Relaxed structures: Fd-3m Lu2Sn2O7(110) on Fm-3m PbS(110)

1 cell of Lu2Sn2O7(110) on 3 of PbS(110), with [1-10] along [1-1-2]; the film is strained by +0.5% and +0.5% in the plane and −0.2% along its normal. The learned potential PET-MAD placed the film on the substrate, for up to three pairs of terminations. DFT then relaxed up to 6 Å on each side of the interface, with the rest of the substrate held and the rest of the film rigid, and the same atoms of each slab alone.

The strained slab of Fd-3m Lu2Sn2O7(110) alone (20 Lu, 70 O and 20 Sn atoms), relaxed in r2SCAN+rVV10:
110
Lattice="4.2033 5.9444 0 -8.4066 5.9444 0 0 0 32" pbc="T T F"
O -4.523 7.15 6.913
O -2.495 10.018 6.913
Sn -4.402 9.216 7.058
O 1.965 2.89 7.224
O 3.683 5.321 7.222
Lu -6.71 6.389 7.204
O 0 1.644 8.23
Sn 0.742 3.439 8.73
O -3.617 4.203 8.716
O 0.955 5.425 8.674
Sn 2.756 6.29 8.729
Lu -3.644 6.442 8.883
O -3.888 8.853 8.921
Lu -1.535 9.427 8.883
O -5.889 5.808 8.966
O -1.667 7.283 8.952
O -0.631 4.006 10.113
O 1.757 7.4 10.101
O 1.749 2.809 10.36
Sn -2.6 3.483 10.365
O 3.686 5.551 10.36
Lu -0.465 6.436 10.434
Sn -4.671 9.405 10.651
Lu -6.641 6.339 10.846
O -2.644 5.456 10.869
O -4.529 7.372 10.934
O -0.272 8.815 10.872
O -2.707 9.948 10.937
O -1.774 2.898 12.297
Lu 0.549 3.453 12.401
O -5.381 5.449 12.447
O 0.618 5.667 12.356
Sn -3.54 6.398 12.411
Lu 2.684 6.457 12.414
O -1.749 7.339 12.443
Sn -1.459 9.342 12.415
O -5.459 9.963 12.399
O 0.586 1.228 12.472
O -2.672 5.457 13.959
O -4.472 7.341 13.959
O -0.276 8.818 13.956
O -2.666 9.925 13.96
Sn -2.522 3.428 14.195
Lu -6.727 6.398 14.193
Lu -0.421 6.399 14.194
Sn -4.625 9.371 14.194
O 1.826 2.871 14.431
O -0.564 3.981 14.429
O 3.634 5.458 14.43
O 1.834 7.343 14.431
O 0.321 1.41 16.003
Sn 0.629 3.426 16.001
O -3.263 3.972 16
O 0.935 5.446 16
O -5.675 5.654 16.001
Lu -3.577 6.401 15.999
Sn 2.731 6.398 16.001
O -1.473 7.146 16
O -3.886 8.827 16.001
Lu -1.473 9.37 16
O 1.826 2.873 17.569
O -0.564 3.98 17.573
O 3.633 5.457 17.572
O 1.833 7.341 17.572
Sn -2.523 3.427 17.806
Lu -6.726 6.399 17.807
Lu -0.422 6.398 17.806
Sn -4.624 9.372 17.808
O -2.671 5.458 18.043
O -4.471 7.343 18.044
O -0.276 8.815 18.044
O -2.665 9.926 18.041
O 0.59 1.224 19.559
Lu 0.551 3.455 19.636
O -5.364 5.436 19.564
Sn -3.54 6.396 19.599
Lu 2.678 6.457 19.628
O -1.756 7.343 19.581
Sn -1.458 9.341 19.595
O -5.44 9.948 19.617
O -1.798 2.917 19.713
O 0.612 5.667 19.669
O -4.521 7.374 21.079
O -0.268 8.824 21.147
O -2.707 9.941 21.077
O -2.653 5.449 21.151
Lu -6.635 6.334 21.191
Sn -4.668 9.402 21.382
Lu -0.46 6.429 21.597
O 1.762 2.82 21.692
Sn -2.593 3.478 21.664
O 3.681 5.535 21.69
O -0.62 3.99 21.906
O 1.783 7.393 21.91
O -5.878 5.801 23.09
O -1.637 7.26 23.13
O -3.883 8.85 23.117
Lu -3.624 6.431 23.181
Lu -1.516 9.41 23.182
Sn 0.742 3.448 23.324
O -3.572 4.17 23.34
Sn 2.75 6.287 23.323
O 0.941 5.438 23.386
O -0.026 1.662 23.816
O 1.953 2.909 24.848
O 3.661 5.324 24.848
Lu -6.697 6.385 24.872
Sn -4.409 9.223 24.985
O -4.508 7.174 25.177
O -2.51 10 25.178
